Relaxed structures: amorphous SiO2/HfO2 with an oxide layer of 50% Al and 50% Yb

Each slab has the added oxide between SiO2 below and HfO2 above. Learned potentials melted, quenched and relaxed it. DFT then relaxed only its middle, for up to 12 steps.

A slab (Al4Hf24O108Si24Yb4), relaxed in r2SCAN:
164
Lattice="10.5 0 0 0 10.5 0 0 0 29" pbc="T T F"
O 9.89 1.242 5.31
O 2.17 0.05 5.35
O 4.675 0.869 5.375
O 7.197 1.579 5.552
O 4.207 8.718 5.712
O 5.341 3.475 5.831
Si 0.76 0.581 6.003
Si 3.661 10.243 5.98
Si 5.706 1.906 6.095
O 4.379 6.017 6.089
O 2.787 3.875 6.192
Si 8.631 1.666 6.303
Si 4.265 4.461 6.544
Si 4.683 7.5 6.702
O 0.191 9.733 6.709
O 1.183 1.843 6.928
O 8.65 3.185 6.892
O 0.354 4.46 6.86
O 6.298 7.531 6.964
Si 1.56 3.396 7.139
O 8.454 5.859 7.267
O 8.646 0.603 7.545
Si 9.352 4.511 7.496
O 3.704 10.429 7.605
O 5.608 1.663 7.712
O 8.622 8.437 7.848
Si 7.62 7.162 7.851
Si 9.533 9.768 7.852
O 3.813 7.754 8.058
O 4.452 4.374 8.169
Si 4.726 0.668 8.635
O 2.054 3.38 8.685
O 9.582 4.357 9.092
Si 3.22 4.338 9.241
O 2.547 5.801 9.266
O 10.154 9.984 9.317
O 7.057 6.909 9.376
Si 3.28 7.22 9.475
O 5.72 10.258 9.533
O 3.766 1.388 9.734
O 2.13 8.098 10.196
O 10.368 6.61 10.269
O 4.571 7.051 10.407
Si 9.851 5.083 10.495
O 3.66 3.967 10.72
Si 6.152 7.131 10.723
O 1.561 0.389 10.842
Si 0.011 10.341 10.86
O 8.371 4.89 11.03
Si 3.064 0.784 11.064
Si 0.872 7.581 11.115
Si 5.763 10.051 11.159
O 6.419 8.606 11.358
O 9.537 0.853 11.593
O 0.102 8.895 11.626
O 0.327 4.45 11.679
O 4.146 10.175 11.669
O 6.374 6.075 11.917
O 6.411 0.653 12.136
O 3.145 1.887 12.29
Si 3.617 3.503 12.252
Si 7.733 5.348 12.423
O 1.41 6.711 12.386
O 5.102 3.351 12.784
Si 1.148 5.19 12.903
Yb 8.375 1.777 13.052
O 2.538 4.376 13.089
O 8.716 6.416 13.114
O 7.559 3.948 13.221
Hf 4.856 1.062 13.69
O 6.624 1.696 14.424
O 0.399 5.3 14.39
Al 9.628 6.686 14.525
Hf 5.971 3.709 14.643
O 9.588 1.485 14.819
O 5.314 5.551 14.814
O 4.171 2.518 14.906
O 4.303 10.204 14.869
O 0.179 7.975 14.995
O 7.768 3.748 15.733
O 7.632 9.985 15.709
O 8.431 6.804 15.856
O 3.957 7.597 15.932
O 1.843 2.817 16.138
Si 4.535 6.135 16.125
Yb 7.862 1.517 16.226
Al 3.715 9.278 16.224
Yb 0.63 1.113 16.288
O 1.911 9.49 16.272
O 3.285 5.056 16.4
Si 0.71 8.401 16.445
Al 3.599 3.221 16.456
Yb 1.11 4.778 16.523
O 5.422 3.448 16.774
Hf 7.981 8.601 16.882
Hf 7.755 5.196 16.989
O 5.844 6.011 17.2
O 10.037 9.328 17.189
O 0.795 7.066 17.428
O 9.691 4.952 17.526
O 9.526 1.618 17.635
O 6.151 8.531 17.64
O 4.113 10.1 17.812
O 6.577 1.446 18.014
O 3.558 3.066 18.339
O 0.91 3.388 18.515
O 8.033 6.844 18.543
O 7.55 3.874 18.614
O 3.953 6.918 18.576
O 1.37 0.427 18.663
Hf 5.621 3.079 18.744
O 8.013 9.838 18.665
Hf 6.025 10.201 18.799
Hf 9.929 6.688 19.044
Hf 9.454 3.278 19.066
Hf 5.769 6.89 19.067
Hf 9.888 10.37 19.128
Hf 3 10.266 19.474
O 2.018 5.49 19.743
Hf 2.333 3.635 19.757
O 4.876 1.325 19.895
O 5.306 4.956 19.889
Al 2.872 6.979 19.888
O 10.166 8.501 19.885
O 2.285 8.577 19.893
O 9.975 5.01 20.03
O 5.267 8.694 20.017
O 9.996 1.626 20.062
O 3.634 3.312 21.558
O 8.885 3.306 21.554
O 3.627 6.822 21.562
O 8.879 6.816 21.554
O 3.625 10.319 21.559
O 8.875 10.317 21.552
O 0.912 3.314 21.746
O 6.162 3.314 21.746
O 0.905 6.816 21.753
O 6.154 6.817 21.755
O 0.903 10.317 21.753
O 6.153 10.315 21.754
Hf 5.041 1.566 22.041
Hf 10.291 1.566 22.038
Hf 5.045 5.063 22.042
Hf 10.296 5.062 22.037
Hf 5.038 8.568 22.047
Hf 10.29 8.567 22.039
Hf 2.378 3.314 23.14
Hf 7.629 3.311 23.137
Hf 2.376 6.816 23.143
Hf 7.629 6.814 23.139
Hf 2.374 10.317 23.143
Hf 7.626 10.315 23.139
O 3.669 1.566 23.515
O 8.919 1.561 23.512
O 3.673 5.065 23.511
O 8.924 5.06 23.505
O 3.667 8.571 23.519
O 8.919 8.566 23.509
O 1.226 1.569 23.568
O 6.479 1.567 23.567
O 1.232 5.063 23.566
O 6.484 5.062 23.567
O 1.227 8.566 23.566
O 6.479 8.565 23.569

A slab (Al4Hf24O108Si24Yb4), relaxed in r2SCAN:
164
Lattice="10.5 0 0 0 10.5 0 0 0 29" pbc="T T F"
O 2.688 8.373 5.379
O 5.634 8.903 5.419
O 8.114 7.74 5.476
O 8.917 5.226 5.711
O 0.233 7.231 5.7
O 9.83 2.774 5.923
O 2.514 5.866 6.049
O 7.098 3.295 6.127
Si 9.237 6.753 6.139
Si 4.132 8.754 6.081
O 1.936 1.716 6.199
Si 1.753 7.309 6.226
Si 7.04 8.724 6.223
O 4.581 2.198 6.389
Si 8.638 3.799 6.424
O 4.945 4.82 6.369
O 7.721 10.191 6.442
O 3.812 10.216 6.689
O 10.269 0.332 6.795
Si 0.407 1.832 6.751
Si 5.612 3.394 6.793
Si 3.354 1.25 6.9
Si 3.883 5.871 6.944
O 4.424 7.41 6.969
Si 8.854 0.055 7.555
O 6.888 8.104 7.744
O 9.16 6.843 7.762
O 1.863 7.658 7.846
O 8.757 3.938 8.051
O 0.353 2.418 8.289
O 8.46 1.379 8.405
O 5.71 3.415 8.397
O 3.043 1.366 8.469
O 3.432 5.638 8.499
Si 8.254 7.881 8.616
O 9.001 9.326 8.599
Si 9.342 2.672 8.882
Si 2.546 6.866 9.124
O 3.83 7.668 9.79
Si 6.069 3.864 9.876
Si 3.01 1.1 10.032
O 7.196 5.044 10.05
O 7.804 7.494 10.133
O 3.683 10.157 10.152
O 1.596 6.539 10.428
O 9.253 2.903 10.466
O 4.725 4.514 10.484
O 1.562 1.075 10.714
O 6.68 2.614 10.724
O 3.956 2.114 10.883
Si 3.935 8.809 10.924
Si 7.292 6.282 11.098
Si 8.075 2.58 11.567
O 5.267 8.999 11.807
O 2.728 8.382 11.946
Si 4.686 5.037 12.001
O 5.915 6.136 12.031
Si 2.154 6.863 11.958
O 8.404 6.265 12.304
Al 1.48 1.186 12.418
O 8.388 1.238 12.37
O 3.292 5.77 12.357
Si 4.345 2.119 12.465
O 7.966 3.763 12.702
O 5.473 1.016 12.808
O 4.778 3.656 12.893
O 0.284 2.312 13.004
O 2.984 1.61 13.214
O 1.177 6.855 13.25
Si 5.483 9.906 13.164
O 1.151 10.303 13.439
Si 8.335 5.126 13.476
Al 9.441 1.279 13.74
O 6.915 9.517 13.751
Yb 0.086 8.606 14.045
O 9.833 5.02 14.141
Al 0.264 3.531 14.269
O 4.339 9.623 14.258
O 1.963 3.877 14.707
O 9.35 10.328 14.696
O 7.431 5.459 14.803
O 9.482 2.543 15.014
Yb 2.674 10.45 15.021
O 4.215 5.91 15.217
Yb 2.215 6.217 15.197
O 9.028 7.794 15.247
Hf 7.774 9.32 15.466
O 3.948 1.953 15.559
O 1.518 8.459 15.659
Si 2.603 2.859 15.822
O 1.478 1.675 16.05
O 7.151 1.447 16.079
Hf 5.84 5.861 16.154
O 6.276 8.008 16.151
Yb 9.209 5.874 16.256
Al 8.648 2.277 16.494
O 0.729 5.326 16.483
Hf 5.496 2.165 16.807
O 5.839 4.022 16.866
O 2.83 3.574 17.245
O 8.671 3.835 17.321
O 7.742 9.722 17.52
O 2.641 10.227 17.479
O 9.551 1.301 17.659
O 7.812 6.584 17.738
O 2.522 6.777 17.656
Hf 1.409 8.476 17.769
O 10.245 7.489 17.973
Hf 1.14 1.239 18.067
O 5.261 6.469 18.069
Hf 6.553 8.142 18.123
Hf 1.534 4.781 18.257
O 5.12 1.064 18.387
O 0.277 10.002 18.75
O 0.586 3.017 18.753
Hf 8.832 10.421 19.082
Hf 3.82 10.412 19.246
Hf 9.113 3.471 19.26
O 10.364 5.214 19.328
Hf 3.788 6.924 19.288
O 5.016 8.728 19.253
Hf 9.033 6.675 19.361
O 2.501 8.55 19.625
O 2.405 1.282 19.668
O 8.095 1.667 19.741
O 7.97 8.529 19.725
O 7.906 5.024 19.822
O 2.734 5.268 19.766
O 9.097 3.348 21.4
O 3.846 3.356 21.398
O 3.852 6.848 21.398
O 9.101 6.851 21.397
O 3.851 10.346 21.4
O 9.1 10.348 21.399
O 1.321 3.349 21.595
O 6.571 3.35 21.594
O 1.327 6.851 21.589
O 6.576 6.851 21.597
O 6.574 10.349 21.591
O 1.324 10.35 21.595
Hf 2.437 1.6 21.884
Hf 7.688 1.6 21.884
Hf 2.44 5.101 21.882
Hf 7.688 5.1 21.883
Hf 2.443 8.601 21.883
Hf 7.693 8.6 21.884
Hf 10.351 3.348 22.983
Hf 5.1 3.35 22.981
Hf 5.105 6.849 22.983
Hf 10.358 6.85 22.979
Hf 5.108 10.348 22.982
Hf 10.355 10.347 22.983
O 1.001 1.599 23.411
O 3.811 1.605 23.352
O 6.251 1.598 23.407
O 9.06 1.6 23.356
O 1.001 5.1 23.405
O 3.808 5.103 23.358
O 6.25 5.098 23.408
O 9.061 5.103 23.354
O 1.008 8.598 23.406
O 3.816 8.599 23.358
O 6.257 8.601 23.409
O 9.067 8.601 23.357

A slab (Al4Hf24O108Si24Yb4), relaxed in r2SCAN:
164
Lattice="10.5 0 0 0 10.5 0 0 0 29" pbc="T T F"
O 8.064 9.692 5.246
O 6.904 7.275 5.487
O 8.141 2.042 5.687
O 1.685 6.778 5.757
O 9.667 7.594 5.761
O 1.143 9.414 5.751
O 4.306 6.373 5.883
Si 8.178 8.204 5.951
O 1.596 1.596 6.064
O 2.412 4.269 6.125
Si 8.206 0.493 6.24
Si 0.683 7.931 6.285
O 10.346 3.455 6.439
Si 2.838 5.842 6.41
Si 5.647 7.048 6.539
Si 0.858 0.258 6.632
Si 1.409 3.101 6.698
O 9.749 0.4 6.755
Si 8.802 3.103 6.764
O 8.108 4.556 6.939
O 6.993 0.261 7.335
O 5.395 8.51 7.269
O 7.948 8.412 7.571
O 6.148 6.028 7.687
O 0.767 7.976 7.915
O 2.857 6.079 8.004
Si 6.639 9.309 8.004
O 8.52 2.298 8.16
O 1.36 10.481 8.155
O 1.627 2.932 8.285
Si 7.375 5.182 8.256
Si 0.899 9.18 9.006
O 6.852 3.969 9.19
O 8.835 5.133 9.17
Si 8.517 3.461 9.478
Si 2.86 5.784 9.581
O 6.313 9.388 9.557
O 9.888 9.08 9.727
Si 1.281 3.291 9.809
O 1.619 4.853 9.958
O 4.33 5.287 10.102
O 10.219 3.036 10.166
O 1.837 9.309 10.302
O 2.597 7.023 10.579
O 2.262 2.596 10.917
O 8.087 2.992 11.013
Si 6.382 8.771 11.033
O 5.999 7.195 11.068
Si 9.416 8.492 11.162
Si 5.157 5.827 11.383
O 9.498 6.889 11.406
O 5.778 1.933 11.466
O 7.905 8.976 11.55
Si 1.504 9.525 11.888
O 5.293 9.68 11.899
Si 6.759 3.158 11.951
O 6.053 4.631 11.985
O 1.326 0.583 12.078
Si 2.615 7.045 12.199
O 0.006 9.006 12.267
Si 5.229 0.789 12.442
Si 2.259 1.866 12.379
Yb 9.761 2.768 12.498
O 4.089 6.364 12.57
O 2.733 8.648 12.571
O 3.697 1.183 12.774
Si 10.103 6.262 12.788
O 1.244 6.488 12.829
O 9.771 4.737 13.031
O 7.442 2.766 13.339
O 1.372 2.617 13.479
O 9.286 1.097 13.639
O 6.043 0.468 13.803
O 9.293 6.951 14.092
O 3.115 4.47 14.166
Hf 4.774 9.021 14.342
Al 7.638 1.152 14.37
O 6.395 7.997 14.57
O 1.54 9.734 14.626
Hf 10.371 0.078 15.041
Hf 4.286 5.609 15.032
O 3.652 7.604 15.079
Al 8.079 8.148 15.071
O 8.398 9.857 15.116
O 5.923 4.542 15.493
Yb 1.927 3.436 15.6
Al 9.369 5.8 15.556
O 7.302 2.052 15.824
O 4.242 10.105 15.835
O 0.306 4.894 15.983
O 0.238 1.681 16.085
Si 7.049 3.593 16.194
O 8.402 4.503 16.305
O 3.886 2.623 16.401
O 8.749 7.254 16.45
Yb 2.356 9.084 16.473
O 3.379 5.201 16.7
O 0.259 9.689 16.952
Hf 4.218 1.041 17.447
O 2.437 0.41 17.687
O 6.446 3.425 17.747
O 1.215 3.16 17.834
Hf 10.163 4.492 17.989
O 0.498 6.416 18.012
Hf 0.082 1.099 18.079
Hf 4.575 4.384 18.056
O 5.567 6.479 18.069
O 5.535 9.763 18.128
Yb 9.83 8.256 18.228
O 3.114 7.879 18.343
O 9.19 2.653 18.512
Al 4.84 8.103 18.505
O 8.925 10.437 18.663
O 3.982 2.511 18.942
O 8.457 5.05 19.108
O 8.073 8.055 19.285
O 3.211 4.949 19.393
Hf 1.866 6.601 19.431
Hf 7.148 9.924 19.44
Hf 7.477 3.105 19.49
Hf 7.026 6.388 19.502
Hf 2.163 3.092 19.599
O 6.526 1.327 19.816
O 0.879 1.462 19.875
O 0.715 4.681 19.907
O 5.993 4.6 19.953
O 0.647 8.114 19.957
O 5.741 8.168 20.031
O 1.938 2.994 21.59
O 7.194 2.991 21.599
O 1.942 6.49 21.59
O 7.193 6.484 21.595
O 1.938 9.987 21.59
O 7.187 9.993 21.597
O 4.663 2.99 21.784
O 9.914 2.994 21.794
O 4.666 6.49 21.792
O 9.915 6.494 21.787
O 4.662 9.993 21.792
O 9.908 9.99 21.782
Hf 0.524 1.24 22.07
Hf 5.778 1.242 22.081
Hf 0.529 4.744 22.076
Hf 5.78 4.739 22.078
Hf 0.528 8.244 22.072
Hf 5.776 8.241 22.078
Hf 3.19 2.989 23.174
Hf 8.442 2.991 23.185
Hf 3.19 6.489 23.178
Hf 8.443 6.49 23.18
Hf 3.187 9.99 23.177
Hf 8.441 9.989 23.179
O 1.891 1.24 23.543
O 1.895 8.242 23.547
O 7.147 8.24 23.548
O 4.332 1.245 23.602
O 7.144 1.244 23.558
O 9.586 1.236 23.598
O 1.892 4.745 23.553
O 4.335 4.736 23.597
O 7.145 4.74 23.556
O 9.588 4.745 23.603
O 4.336 8.239 23.603
O 9.589 8.243 23.6

A slab (Al4Hf24O108Si24Yb4), relaxed in r2SCAN:
164
Lattice="10.5 0 0 0 10.5 0 0 0 29" pbc="T T F"
O 3.106 8.949 5.275
O 0.48 10.253 5.304
O 5.95 8.423 5.426
O 4.925 0.256 5.756
O 8.492 9.428 5.863
O 8.967 1.576 6.005
Si 4.584 9.181 5.953
Si 1.683 9.349 5.998
O 7.892 6.78 6.101
Si 9.61 0.079 6.183
Si 7.364 8.308 6.271
O 0.907 7.991 6.392
O 6.48 2.259 6.519
O 8.209 4.13 6.695
O 10.202 5.732 6.814
Si 8.014 2.541 6.927
Si 5.309 1.259 6.96
Si 8.597 5.654 7.045
O 3.987 2.076 7.328
O 2.145 10.183 7.31
Si 0.682 6.831 7.47
O 4.511 8.769 7.547
O 10.131 0.107 7.74
O 2.105 6.207 7.842
O 7.072 8.589 7.854
O 5.833 0.377 8.223
Si 1.116 0.447 8.303
O 1.533 2.036 8.288
O 8.243 2.182 8.499
Si 3.064 2.583 8.526
Si 5.747 9.278 8.493
O 3.358 4.165 8.594
O 8.265 6.064 8.595
O 0.012 7.313 8.875
Si 2.675 5.5 9.161
Si 9.213 6.775 9.682
O 3.695 1.99 9.888
O 1.276 10.498 9.868
O 3.525 6.567 10.038
O 5.618 8.804 10.017
Si 8.045 2.333 10.085
O 1.517 4.954 10.195
O 8.708 8.174 10.329
O 9.448 2.988 10.602
O 7.742 0.843 10.669
O 6.851 3.219 10.805
O 9.307 5.624 10.817
O 2.166 8.538 11.308
Si 1.685 10.111 11.422
Si 3.57 2.063 11.479
Si 3.105 7.248 11.48
Si 9.428 4.243 11.644
Si 5.722 8.579 11.611
Si 1.778 4.652 11.778
O 2.992 0.588 11.902
O 2.612 3.289 11.936
Si 8.572 8.338 11.922
Si 7.312 0.42 12.169
O 4.452 7.805 12.181
O 7.031 7.795 12.179
O 5.861 10.109 12.215
O 4.938 2.25 12.317
Si 6.516 3.146 12.449
O 2.499 5.997 12.354
O 0.344 4.35 12.496
O 0.592 10.289 12.547
O 9.734 7.481 12.588
O 8.437 9.834 12.579
O 8.388 3.864 12.807
O 7.135 1.705 13.134
O 6.05 4.366 13.345
Yb 4.494 0.713 14.163
Si 9.869 7.122 14.193
Al 7.068 5.218 14.519
O 8.852 5.889 14.479
O 0.886 6.922 14.574
Yb 0.133 10.367 14.635
O 2.571 0.029 14.745
Yb 9.634 3.672 14.839
O 6.301 6.749 14.781
O 9.245 8.542 14.778
O 9.393 1.531 14.916
O 6.309 10.185 14.998
Hf 7.209 8.388 15.098
O 4.884 2.171 15.525
O 7.635 3.925 15.681
O 3.808 4.892 15.767
Hf 2.329 6.157 15.8
Yb 7.344 1.49 15.94
O 0.784 4.437 15.864
O 3.074 7.972 16.103
Al 2.495 9.62 16.219
O 0.784 9.621 16.692
O 7.587 8.131 16.908
Hf 4.427 3.48 16.973
O 6.35 2.593 17.542
O 9.402 2.881 17.51
O 2.981 0.183 17.627
O 8.437 0.384 17.565
O 2.449 3.015 17.564
O 1.933 5.814 17.706
O 5.873 5.104 17.831
O 9.342 5.4 17.836
Hf 0.631 4.117 17.87
O 5.663 0.115 17.991
Hf 7.697 4.113 18
Al 1.012 9.335 18.439
Hf 7.208 9.365 18.376
Al 4.149 9.617 18.564
O 5.309 8.268 18.67
O 2.641 8.593 18.885
O 0.26 7.877 19.024
Hf 9.343 1.488 19.125
Hf 2.503 1.658 19.131
O 4.286 2.699 19.126
O 0.662 2.607 19.304
Hf 5.868 6.482 19.32
Hf 5.95 1.608 19.361
Hf 9.306 6.622 19.41
Hf 2.205 6.732 19.428
O 7.758 2.709 19.533
O 7.694 7.799 19.539
O 0.59 0.127 19.562
O 7.589 5.313 19.798
O 0.601 5.403 19.843
O 4.01 5.834 19.81
O 7.613 0.18 19.909
O 4.078 0.253 19.927
O 2.343 1.383 21.474
O 5.844 1.383 21.477
O 9.344 1.384 21.477
O 2.345 6.635 21.483
O 5.844 6.631 21.48
O 9.347 6.635 21.48
O 2.347 4.108 21.672
O 5.846 4.104 21.674
O 9.347 4.108 21.677
O 2.347 9.356 21.675
O 5.847 9.354 21.671
O 9.345 9.356 21.674
Hf 0.597 5.223 21.964
Hf 4.097 5.222 21.962
Hf 7.597 5.22 21.962
Hf 0.595 10.471 21.958
Hf 4.098 10.469 21.957
Hf 7.597 10.471 21.96
Hf 2.346 2.633 23.059
Hf 5.846 2.632 23.063
Hf 9.346 2.633 23.063
Hf 2.345 7.885 23.067
Hf 5.846 7.884 23.064
Hf 9.345 7.884 23.064
O 0.596 1.338 23.43
O 4.096 1.337 23.428
O 7.597 1.337 23.434
O 0.595 6.589 23.438
O 4.098 6.588 23.436
O 7.596 6.588 23.433
O 0.599 3.778 23.487
O 4.096 3.779 23.487
O 7.595 3.778 23.489
O 0.595 9.032 23.487
O 4.097 9.03 23.488
O 7.594 9.029 23.488

A slab (Al4Hf24O108Si24Yb4), relaxed in r2SCAN:
164
Lattice="10.5 0 0 0 10.5 0 0 0 29" pbc="T T F"
O 5.563 3.87 5.346
O 8.309 4.967 5.36
O 2.836 3.386 5.58
O 0.028 6.51 5.619
O 0.514 9.245 5.735
O 0.252 3.848 5.843
O 1.137 1.319 6.037
Si 7.028 4.199 6.048
Si 9.777 5.136 6.082
O 6.629 0.207 6.24
Si 4.324 3.213 6.222
O 9.182 0.542 6.259
O 7.637 2.713 6.256
Si 1.472 2.885 6.316
O 4.456 1.588 6.351
Si 0.607 7.782 6.449
O 4.326 9.26 6.399
Si 0.201 0.11 6.57
Si 5.103 0.162 6.792
Si 7.81 1.194 6.756
O 2.194 7.564 6.768
O 6.644 5.121 7.343
Si 3.623 8.075 7.338
O 4.365 4.037 7.644
O 4.559 6.758 7.552
O 9.522 5.233 7.669
O 10.154 7.907 7.773
O 1.792 2.909 7.908
Si 5.218 5.362 8.111
O 0.399 10.289 8.192
O 5.194 0.178 8.4
O 7.838 1.337 8.357
O 3.38 8.829 8.764
Si 10.381 8.952 9.005
Si 9.307 4.926 9.204
O 10.258 1.937 9.336
Si 1.012 2.971 9.357
Si 8.908 1.053 9.57
O 7.997 3.939 9.556
O 5.699 5.504 9.646
Si 4.369 9.834 9.606
O 0.216 4.382 9.745
O 9.145 9.876 9.769
O 8.496 6.188 9.977
Si 7.176 5.197 10.208
O 0.533 8.205 10.226
O 2.206 2.844 10.439
O 5.518 9.06 10.484
O 3.365 0.076 10.66
O 8.273 1.531 10.959
O 2.59 5.477 10.996
Si 2.904 3.968 11.419
O 4.528 3.699 11.545
O 0.708 0.263 11.565
O 6.957 5.182 11.846
O 7.802 8.24 11.82
Yb 10.046 9.009 11.822
Si 2.263 0.075 11.9
Si 6.333 9.015 11.906
O 6.678 0.04 12.283
Si 7.522 1.393 12.374
Si 5.754 4.042 12.547
O 9.926 6.819 12.536
Al 8.19 6.69 12.609
O 2.173 9 12.552
O 6.617 2.698 12.664
Yb 1.499 6.051 12.694
O 2.117 3.901 12.864
O 5.553 8.199 13.042
O 2.779 1.045 13.094
O 8.688 1.291 13.515
O 3.324 6.994 13.702
O 5.252 4.826 13.826
Si 2.597 8.437 14.042
O 7.495 6.573 14.213
Hf 5.308 6.754 14.39
O 8.629 3.777 14.501
O 5.346 0.428 14.605
Al 3.673 0.702 14.578
O 1.18 7.782 14.584
Yb 1.569 3.114 14.758
O 0.944 5.205 14.77
Si 8.763 2.199 14.89
O 3.055 9.585 15.03
O 3.233 2.148 15.557
O 10.263 2.139 15.574
Hf 8.472 5.374 15.65
Si 0.966 6.551 15.662
O 7.48 1.691 15.768
O 4.583 7.399 16.036
Al 6.143 0.498 16.079
O 9.959 6.873 16.197
O 6.86 4.999 16.464
O 1.984 6.522 16.916
O 5.266 1.495 17.295
O 1.738 3.845 17.341
O 9.26 4.349 17.332
O 6.041 9.623 17.259
O 1.677 1.316 17.505
Hf 3.449 2.541 17.634
Yb 6.883 3.045 17.563
O 4.855 4.027 17.627
O 8.688 9.401 17.628
Hf 3.529 7.848 17.684
O 1.616 8.94 17.68
Hf 0.05 2.542 17.835
O 8.718 1.871 17.888
Hf 10.204 8.101 17.967
Al 7.012 8.29 18.107
O 8.28 7.003 18.267
O 5.598 7.16 18.389
Hf 1.759 5.155 18.937
Hf 1.771 0.001 19.019
Hf 5.338 0.181 19.05
Hf 8.662 0.307 19.137
Hf 5.108 5.341 19.068
Hf 8.915 5.302 19.078
O 0.157 6.447 19.062
O 3.316 6.429 19.056
O 3.542 1.208 19.172
O 3.651 9.201 19.294
O 0.061 1.168 19.353
O 6.87 1.363 19.381
O 7.025 4.396 19.381
O 0.05 3.912 19.507
O 3.344 3.934 19.551
O 10.43 9.221 19.593
O 6.978 9.264 19.596
O 1.745 5.141 21.18
O 5.244 5.14 21.18
O 8.746 5.145 21.186
O 1.736 10.391 21.167
O 5.241 10.388 21.166
O 8.739 10.392 21.167
O 1.74 2.614 21.371
O 5.243 2.613 21.368
O 8.742 2.617 21.375
O 1.744 7.861 21.363
O 5.242 7.859 21.364
O 8.743 7.864 21.372
Hf 3.493 8.977 21.646
Hf 10.494 8.979 21.648
Hf 3.492 3.729 21.66
Hf 6.992 3.731 21.665
Hf 10.493 3.732 21.668
Hf 6.992 8.977 21.65
Hf 1.739 1.139 22.755
Hf 5.24 1.139 22.753
Hf 8.739 1.139 22.756
Hf 1.746 6.395 22.762
Hf 5.243 6.393 22.763
Hf 8.745 6.396 22.768
O 0.001 5.098 23.143
O 3.496 5.098 23.135
O 6.993 5.098 23.14
O 3.491 10.346 23.118
O 6.989 10.345 23.123
O 10.488 10.344 23.123
O 3.49 2.287 23.184
O 6.989 2.286 23.187
O 10.49 2.286 23.189
O 3.494 7.543 23.183
O 6.991 7.541 23.184
O 10.497 7.542 23.182

A slab (Al4Hf24O108Si24Yb4), relaxed in r2SCAN:
164
Lattice="10.5 0 0 0 10.5 0 0 0 29" pbc="T T F"
O 8.124 0.929 5.316
O 9.106 3.44 5.517
O 7.974 6.078 5.46
O 7.489 8.835 5.533
O 5.513 0.102 5.63
O 0.269 1.223 5.588
Si 9.298 1.867 5.954
Si 7.098 10.354 5.978
O 2.879 0.58 6.128
O 4.642 2.486 6.221
Si 8.251 4.642 6.239
Si 7.268 7.373 6.214
O 5.643 7.14 6.253
O 6.774 4.021 6.439
O 1.047 9.253 6.393
Si 1.318 0.357 6.509
Si 4.408 0.924 6.513
O 4.247 4.987 6.476
O 2.831 7.26 6.572
Si 5.257 3.793 6.907
Si 4.265 6.544 6.896
Si 1.547 7.996 7.299
O 7.22 0.104 7.59
O 9.171 1.807 7.574
O 9.016 5.047 7.628
O 0.276 7.023 7.582
O 8.074 7.434 7.647
O 1.049 0.831 8.046
O 4.71 0.629 8.103
Si 9.333 6.546 8.202
O 5.75 8.758 8.406
O 5.366 3.629 8.52
O 4.401 6.579 8.518
Si 6.03 10.327 8.644
Si 10.263 1.562 8.727
O 2.059 8.61 8.707
O 2.837 3.448 9.08
O 0.221 3.028 9.279
Si 5.131 7.67 9.446
Si 4.334 3.565 9.786
O 9.351 6.593 9.814
O 9.704 0.684 9.952
O 6.51 0.173 10.125
Si 1.543 3.494 10.069
Si 2.511 8.728 10.219
O 4.099 8.511 10.37
O 6.199 7.009 10.461
O 2.123 10.226 10.627
O 4.554 2.209 10.728
O 1.366 4.934 10.786
O 4.387 4.727 10.885
O 1.829 7.544 11.047
O 9.805 8.848 11.058
O 1.806 2.406 11.246
Si 9.42 7.3 11.253
Si 9.708 10.433 11.39
Si 1.877 0.871 11.728
Si 6.753 10.429 11.7
Si 1.445 6.185 11.817
Si 6.509 7.406 12.016
O 8.289 0.189 12.107
O 6.245 8.98 12.126
O 8.107 7.141 12.192
O 0.406 0.533 12.308
Si 4.523 1.733 12.27
O 10.41 6.514 12.282
O 5.894 0.956 12.57
O 3.208 0.83 12.662
Yb 4.253 4.995 12.949
O 2.4 5.967 13.079
O 5.698 6.53 13.092
O 4.56 2.875 13.443
O 10.284 9.242 14.209
Yb 9.298 7.418 14.558
O 7.229 8.243 14.621
O 4.065 8.167 14.791
O 4.055 5.528 15.114
Al 4.731 2.195 15.151
O 0.57 6.57 15.19
O 8.609 3.355 15.306
O 7.356 5.68 15.31
Hf 2.416 6.964 15.35
Hf 5.771 7.019 15.3
O 5.084 0.499 15.404
O 5.885 3.477 15.792
Yb 7.304 9.983 15.815
Hf 0.161 10.179 15.854
O 8.991 0.814 16.045
O 3.368 2.883 15.957
Si 7.406 4.2 15.955
Al 4.099 9.566 15.966
O 2.172 9.09 16.117
O 0.878 1.708 16.384
O 9.21 8.651 16.427
Al 4.459 4.474 16.528
O 5.674 8.626 16.561
Hf 9.632 2.619 16.871
Al 2.115 2.937 17.318
O 5.407 5.894 17.286
O 2.563 6.715 17.308
O 7.803 4.079 17.547
O 0.606 3.984 17.626
O 3.939 9.918 17.778
O 0.443 9.812 17.912
O 3.512 4.094 17.961
O 7.436 9.884 17.97
O 9.21 6.335 18.099
Hf 2.249 8.557 18.227
Hf 9.237 8.339 18.39
Hf 5.693 8.571 18.554
O 9.306 1.732 18.729
O 2.089 1.839 18.776
O 5.968 1.85 18.882
O 0.635 7.539 19.008
O 7.274 7.48 19.034
Hf 7.567 5.448 19.092
Hf 0.367 5.496 19.091
Hf 3.972 5.627 19.205
O 4.004 7.663 19.158
Yb 4.067 0.98 19.325
Hf 0.537 0.672 19.4
Hf 7.488 0.816 19.379
O 5.73 4.866 19.835
O 9.231 4.62 19.903
O 2.18 4.991 19.885
O 2.173 9.916 19.855
O 9.269 9.856 19.891
O 5.747 9.992 19.92
O 0.479 0.669 21.497
O 3.979 0.676 21.493
O 7.479 0.676 21.495
O 0.483 5.919 21.5
O 3.98 5.928 21.498
O 7.479 5.929 21.501
O 0.481 3.393 21.691
O 3.98 3.401 21.694
O 7.483 3.403 21.689
O 0.48 8.643 21.682
O 3.981 8.65 21.695
O 7.479 8.65 21.694
Hf 2.23 4.515 21.983
Hf 5.731 4.519 21.979
Hf 9.233 4.517 21.982
Hf 2.229 9.763 21.975
Hf 5.729 9.767 21.981
Hf 9.231 9.766 21.976
Hf 0.479 1.926 23.082
Hf 3.979 1.928 23.079
Hf 7.48 1.932 23.078
Hf 0.48 7.181 23.08
Hf 3.979 7.178 23.084
Hf 7.479 7.182 23.085
O 2.228 0.633 23.447
O 5.727 0.638 23.45
O 9.229 0.636 23.449
O 2.228 3.075 23.511
O 5.732 3.079 23.503
O 9.23 3.078 23.508
O 2.232 5.886 23.454
O 5.728 5.888 23.453
O 9.23 5.888 23.453
O 2.225 8.328 23.506
O 5.73 8.33 23.512
O 9.233 8.33 23.505
